Relaxed structures: P213 RuSi(110) on F-43m ZnS(110)

2 cells of RuSi(110) on 3 of ZnS(110), with [1-10] along [1-1-2]; the film is strained by −1.1% and −1.1% in the plane and +1.0% along its normal. The learned potential PET-MAD placed the film on the substrate, for up to three pairs of terminations. DFT then relaxed up to 6 Å on each side of the interface, with the rest of the substrate held and the rest of the film rigid, and the same atoms of each slab alone.

The strained slab of P213 RuSi(110) alone (56 Ru and 56 Si atoms), relaxed in r2SCAN+rVV10:
112
Lattice="3.7975 5.3705 0 -7.595 5.3705 0 0 0 35.84" pbc="T T F"
Si -2.03 2.03 6.548
Si -5.828 4.715 6.548
Ru 0.252 1.199 7.103
Ru -3.545 3.884 7.103
Si -1.313 4.694 7.129
Si -5.111 7.379 7.129
Ru 0.855 3.821 7.844
Ru -2.942 6.506 7.844
Ru -0.028 6.534 7.984
Ru -3.825 9.219 7.984
Si 2.239 5.627 8.517
Si -1.559 8.312 8.517
Ru -1.534 2.658 8.814
Ru -5.332 5.343 8.814
Si 0.691 1.957 9.305
Si -3.106 4.642 9.305
Si -0.245 4.709 9.753
Si -4.042 7.395 9.753
Ru 2.184 3.932 10.367
Ru -1.613 6.617 10.367
Si 0.619 7.353 10.379
Si -3.178 10.038 10.379
Ru -1.048 1.227 11.205
Ru -4.846 3.912 11.205
Ru -1.999 3.93 11.286
Ru -5.796 6.615 11.286
Si 0.338 2.979 12.053
Ru 0.347 5.342 12.058
Si -3.459 5.664 12.053
Ru -3.45 8.027 12.058
Si 2.594 4.697 12.632
Si -1.204 7.382 12.632
Si -2.149 2.016 13.148
Si -5.946 4.701 13.148
Ru 0.294 1.238 13.717
Ru -3.503 3.924 13.717
Si -1.276 4.719 13.723
Si -5.073 7.404 13.723
Ru 0.84 3.924 14.529
Ru -2.958 6.609 14.529
Ru -0.105 6.614 14.606
Ru -3.902 9.299 14.606
Ru -1.551 2.657 15.415
Ru -5.349 5.342 15.415
Si 2.237 5.664 15.41
Si -1.56 8.349 15.41
Si 0.695 2.012 15.988
Si -3.102 4.697 15.988
Si -0.25 4.701 16.504
Si -4.048 7.386 16.504
Ru 2.193 3.923 17.074
Ru -1.605 6.609 17.074
Si 0.623 7.404 17.079
Si -3.174 10.089 17.079
Ru -1.059 1.239 17.885
Ru -4.856 3.924 17.885
Ru -2.003 3.928 17.963
Ru -5.801 6.614 17.963
Si 0.338 2.979 18.766
Ru 0.347 5.342 18.771
Si -3.459 5.664 18.766
Ru -3.45 8.027 18.771
Si 2.594 4.697 19.345
Si -1.204 7.382 19.345
Si -2.149 2.016 19.861
Si -5.946 4.701 19.861
Ru 0.294 1.238 20.431
Ru -3.503 3.924 20.431
Si -1.276 4.719 20.436
Si -5.073 7.404 20.436
Ru 0.84 3.924 21.242
Ru -2.958 6.609 21.242
Ru -0.105 6.614 21.319
Ru -3.902 9.299 21.319
Ru -1.551 2.657 22.128
Ru -5.349 5.342 22.128
Si 2.237 5.664 22.123
Si -1.56 8.349 22.123
Si 0.695 2.012 22.701
Si -3.102 4.697 22.701
Si -0.25 4.701 23.217
Si -4.048 7.386 23.217
Ru 2.193 3.923 23.787
Ru -1.605 6.609 23.787
Si 0.623 7.404 23.792
Si -3.174 10.089 23.792
Ru -1.047 1.231 24.567
Ru -4.844 3.916 24.567
Ru -1.99 3.93 24.662
Ru -5.787 6.615 24.662
Si 0.376 3.001 25.475
Ru 0.335 5.361 25.474
Si -3.422 5.686 25.475
Ru -3.463 8.046 25.474
Si 2.582 4.656 26.067
Si -1.215 7.342 26.067
Si -2.103 2.045 26.526
Si -5.9 4.73 26.526
Ru 0.277 1.197 27.044
Ru -3.521 3.882 27.044
Si -1.235 4.735 27.307
Si -5.033 7.42 27.307
Ru 0.929 3.862 27.871
Ru -2.869 6.547 27.871
Ru 0.009 6.642 28.014
Ru -3.788 9.327 28.014
Si 2.242 5.721 28.63
Si -1.556 8.407 28.63
Ru -1.532 2.75 28.757
Ru -5.329 5.435 28.757
Si 0.687 1.896 29.277
Si -3.111 4.582 29.277
